Relaxed structures: P-3c1 Mg4Ta2O9(0001) on R-3m Sb2Te3(0001)

3 cells of Mg4Ta2O9(0001) on 4 of Sb2Te3(0001), with [10-10] along [1-210]; the film is strained by −3.7% and −3.7% in the plane and +2.7% along its normal. The learned potential PET-MAD placed the film on the substrate, for up to three pairs of terminations. DFT then relaxed up to 6 Å on each side of the interface, with the rest of the substrate held and the rest of the film rigid, and the same atoms of each slab alone.

The interface (36 Mg, 81 O, 24 Sb, 18 Ta and 36 Te atoms), relaxed in r2SCAN+rVV10:
195
Lattice="8.5641 0 0 -4.2821 7.4168 0 0 0 64.8" pbc="T T F"
Te 0.005 0 6.883
Te 4.287 0 6.883
Te -2.136 3.709 6.883
Te 2.146 3.709 6.883
Sb 2.145 1.239 8.574
Sb 6.427 1.239 8.574
Sb 0.004 4.948 8.574
Sb 4.286 4.948 8.574
Te 0.002 2.474 10.546
Te 4.284 2.474 10.546
Te -2.139 6.183 10.546
Te 2.143 6.183 10.546
Sb 0 0 12.513
Sb 4.282 0 12.513
Sb -2.141 3.708 12.513
Sb 2.141 3.708 12.513
Te 2.141 1.236 14.215
Te 6.423 1.236 14.215
Te 0 4.944 14.215
Te 4.282 4.944 14.215
Te 0 2.472 17.243
Te 4.282 2.472 17.243
Te -2.141 6.181 17.243
Te 2.141 6.181 17.243
Sb 0 0 18.945
Sb 4.282 0 18.945
Sb -2.141 3.708 18.945
Sb 2.141 3.708 18.945
Te 2.141 1.236 20.919
Te 6.423 1.236 20.919
Te 0 4.944 20.919
Te 4.282 4.944 20.919
Sb 0 2.472 22.892
Sb 4.282 2.472 22.892
Sb -2.141 6.181 22.892
Sb 2.141 6.181 22.892
Te 0 0 24.594
Te 4.282 0 24.594
Te -2.141 3.708 24.594
Te 2.141 3.708 24.594
Te 2.141 1.236 27.622
Te 6.423 1.236 27.622
Te 0 4.944 27.622
Te 4.282 4.944 27.622
Sb 0 2.472 29.323
Sb 4.282 2.472 29.323
Sb -2.141 6.181 29.323
Sb 2.141 6.181 29.323
Te 8.547 0.009 31.314
Te 2.144 3.718 31.316
Te 6.417 3.713 31.315
Te -0.008 7.404 31.317
Sb 2.148 1.243 33.344
Sb 6.529 1.179 33.285
Sb 4.208 4.878 33.298
Sb -0.009 5.039 33.294
Te 0.002 2.464 34.997
Te 4.253 2.47 34.999
Te -2.153 6.206 34.993
Te 2.133 6.188 35.077
Mg 7.833 1.214 37.708
Mg 3.521 3.663 37.709
Mg -0.766 6.17 37.71
O 0.823 0.347 38.234
O 6.309 0.286 38.23
O 3.488 0.533 38.236
O 1.994 2.748 38.236
O 0.801 5.315 38.229
O 3.479 5.446 38.23
O 5.089 2.857 38.291
O -0.819 2.975 38.288
O -2.249 5.215 38.289
Ta 4.951 6.146 39.15
Ta 4.966 1.21 39.151
Ta 0.669 3.691 39.15
Mg 2.102 1.21 39.632
Mg 2.102 6.155 39.625
Mg 6.384 3.682 39.668
O 3.676 1.937 40.639
O 6.232 1.949 40.648
O 0.685 2.21 40.638
O -0.604 4.418 40.647
O 1.947 4.429 40.63
O 4.959 4.681 40.648
O -2.338 6.9 40.638
O 3.674 6.884 40.63
O 0.685 7.152 40.63
Mg 7.816 1.206 41.543
Mg 3.524 3.68 41.543
Mg -0.752 6.161 41.543
Ta 4.957 1.212 42.146
Ta 0.673 3.682 42.146
Ta 4.958 6.153 42.146
O 3.566 0.282 43.01
O 0.566 0.406 43.012
O 6.455 0.469 43.012
O -0.717 2.755 43.01
O 2.173 2.941 43.012
O 4.848 2.879 43.012
O 3.566 5.227 43.01
O -2.109 5.413 43.012
O 0.566 5.351 43.012
Mg 2.102 1.21 44.027
Mg 6.384 3.682 44.027
Mg 2.102 6.155 44.027
Mg 7.811 1.211 44.415
Mg 3.529 3.683 44.415
Mg -0.753 6.155 44.415
O 0.782 2.015 45.429
O 3.459 1.951 45.431
O 6.348 2.138 45.431
O -0.823 4.423 45.431
O 5.064 4.487 45.429
O 2.066 4.61 45.431
O 3.459 6.896 45.431
O 0.782 6.959 45.429
O -2.216 7.082 45.431
Ta 4.957 1.21 46.295
Ta 0.675 3.682 46.295
Ta 4.957 6.154 46.295
Mg 2.103 1.21 46.91
Mg 6.385 3.682 46.91
Mg 2.103 6.154 46.91
O 0.68 0.192 47.804
O 3.695 0.487 47.806
O 6.213 0.477 47.806
O 4.962 2.664 47.804
O 1.931 2.95 47.806
O -0.587 2.959 47.806
O 0.68 5.136 47.804
O -2.351 5.422 47.806
O 3.695 5.431 47.806
Mg 7.812 1.21 48.693
Mg 3.53 3.682 48.693
Mg -0.752 6.154 48.693
Ta 4.958 1.209 49.314
Ta 0.676 3.682 49.314
Ta 4.958 6.154 49.314
O 6.458 1.944 50.18
O 0.558 2.016 50.181
O 3.571 2.144 50.178
O 2.176 4.416 50.18
O 4.84 4.488 50.181
O -0.711 4.616 50.178
O -2.106 6.888 50.18
O 0.558 6.96 50.181
O 3.571 7.088 50.178
Mg 2.103 1.21 51.188
Mg 6.385 3.682 51.188
Mg 2.103 6.154 51.188
Mg 7.812 1.211 51.586
Mg 3.53 3.683 51.586
Mg -0.752 6.155 51.586
O 6.342 0.277 52.593
O 0.789 0.405 52.596
O 3.455 0.476 52.597
O 2.06 2.749 52.593
O -0.827 2.948 52.597
O 5.071 2.877 52.596
O -2.222 5.221 52.593
O 0.789 5.35 52.596
O 3.455 5.42 52.597
Ta 4.958 1.21 53.467
Ta 0.676 3.682 53.467
Ta 4.958 6.154 53.467
Mg 2.103 1.21 54.056
Mg 6.385 3.682 54.056
Mg 2.103 6.154 54.056
O 3.686 1.95 54.968
O 6.234 1.939 54.965
O 0.669 2.21 54.967
O -0.596 4.422 54.968
O 1.952 4.411 54.965
O 4.951 4.682 54.967
O -2.33 6.883 54.965
O 3.686 6.894 54.968
O 0.669 7.154 54.967
Mg 7.812 1.209 55.953
Mg 3.53 3.681 55.953
Mg -0.752 6.154 55.953
Ta 4.958 1.209 56.458
Ta 0.676 3.682 56.458
Ta 4.958 6.154 56.458
O 3.615 0.273 57.354
O 0.538 0.367 57.354
O 6.439 0.512 57.353
O -0.667 2.746 57.354
O 4.821 2.84 57.354
O 2.157 2.985 57.353
O 3.615 5.218 57.354
O 0.539 5.312 57.354
O -2.125 5.457 57.353
Mg 2.104 1.209 57.873
Mg 6.386 3.681 57.873
Mg 2.104 6.154 57.873

The strained slab of P-3c1 Mg4Ta2O9(0001) alone (36 Mg, 81 O and 18 Ta atoms), relaxed in r2SCAN+rVV10:
135
Lattice="8.5641 0 0 -4.2821 7.4168 0 0 0 33.6" pbc="T T F"
Mg 7.811 1.209 6.766
Mg 3.529 3.681 6.766
Mg -0.753 6.153 6.766
O 6.295 0.273 7.246
O 0.817 0.364 7.246
O 3.477 0.519 7.245
O 2.013 2.745 7.246
O 5.099 2.836 7.246
O -0.806 2.991 7.245
O -2.269 5.217 7.246
O 0.817 5.309 7.246
O 3.477 5.463 7.245
Ta 4.956 1.209 8.146
Ta 0.674 3.681 8.146
Ta 4.956 6.153 8.146
Mg 2.102 1.209 8.639
Mg 6.384 3.681 8.639
Mg 2.102 6.154 8.639
O 3.677 1.942 9.633
O 6.232 1.951 9.634
O 0.68 2.206 9.633
O -0.605 4.415 9.633
O 1.95 4.423 9.634
O 4.962 4.678 9.633
O -2.332 6.896 9.634
O 3.677 6.887 9.633
O 0.68 7.151 9.633
Mg 7.812 1.209 10.543
Mg 3.53 3.681 10.543
Mg -0.752 6.154 10.543
Ta 4.958 1.21 11.142
Ta 0.676 3.682 11.142
Ta 4.958 6.154 11.142
O 3.566 0.281 12.006
O 0.567 0.406 12.008
O 6.455 0.468 12.008
O -0.716 2.754 12.006
O 2.173 2.94 12.008
O 4.849 2.878 12.008
O 3.566 5.226 12.006
O -2.109 5.412 12.008
O 0.567 5.35 12.008
Mg 2.103 1.209 13.023
Mg 6.385 3.681 13.023
Mg 2.103 6.154 13.023
Mg 7.812 1.21 13.411
Mg 3.53 3.682 13.411
Mg -0.752 6.154 13.411
O 0.782 2.014 14.425
O 3.459 1.95 14.426
O 6.349 2.137 14.427
O -0.823 4.422 14.426
O 5.064 4.486 14.425
O 2.067 4.609 14.427
O 3.459 6.895 14.426
O 0.782 6.958 14.425
O -2.215 7.081 14.427
Ta 4.958 1.209 15.291
Ta 0.676 3.681 15.291
Ta 4.958 6.153 15.291
Mg 2.104 1.209 15.906
Mg 6.386 3.681 15.906
Mg 2.104 6.154 15.906
O 0.681 0.191 16.8
O 3.696 0.486 16.801
O 6.214 0.476 16.802
O 4.963 2.663 16.8
O 1.932 2.949 16.802
O -0.586 2.958 16.801
O 0.681 5.135 16.8
O -2.35 5.421 16.802
O 3.696 5.43 16.801
Mg 7.813 1.209 17.689
Mg 3.531 3.681 17.689
Mg -0.751 6.153 17.689
Ta 4.959 1.208 18.31
Ta 0.677 3.681 18.31
Ta 4.959 6.153 18.31
O 6.459 1.943 19.176
O 0.559 2.015 19.176
O 3.572 2.143 19.174
O 2.177 4.415 19.176
O 4.841 4.487 19.176
O -0.71 4.615 19.174
O -2.105 6.888 19.176
O 0.559 6.959 19.176
O 3.572 7.088 19.174
Mg 2.103 1.209 20.184
Mg 6.385 3.681 20.184
Mg 2.103 6.153 20.184
Mg 7.813 1.21 20.582
Mg 3.531 3.682 20.582
Mg -0.751 6.154 20.582
O 6.343 0.276 21.589
O 0.79 0.404 21.592
O 3.456 0.475 21.593
O 2.061 2.748 21.589
O -0.826 2.947 21.593
O 5.072 2.876 21.592
O -2.221 5.22 21.589
O 0.79 5.349 21.592
O 3.456 5.419 21.593
Ta 4.959 1.209 22.463
Ta 0.677 3.681 22.463
Ta 4.959 6.154 22.463
Mg 2.104 1.209 23.052
Mg 6.386 3.681 23.052
Mg 2.104 6.153 23.052
O 3.687 1.949 23.964
O 6.235 1.938 23.96
O 0.67 2.209 23.962
O -0.595 4.421 23.964
O 1.953 4.41 23.96
O 4.952 4.681 23.962
O -2.329 6.882 23.96
O 3.687 6.893 23.964
O 0.67 7.154 23.962
Mg 7.813 1.208 24.948
Mg 3.531 3.68 24.948
Mg -0.751 6.153 24.948
Ta 4.959 1.208 25.453
Ta 0.677 3.681 25.453
Ta 4.959 6.153 25.453
O 3.615 0.272 26.349
O 0.539 0.366 26.35
O 6.44 0.511 26.349
O -0.667 2.745 26.349
O 4.821 2.839 26.35
O 2.158 2.984 26.349
O 3.615 5.217 26.349
O 0.539 5.311 26.35
O -2.124 5.456 26.349
Mg 2.105 1.208 26.869
Mg 6.387 3.68 26.869
Mg 2.105 6.152 26.869
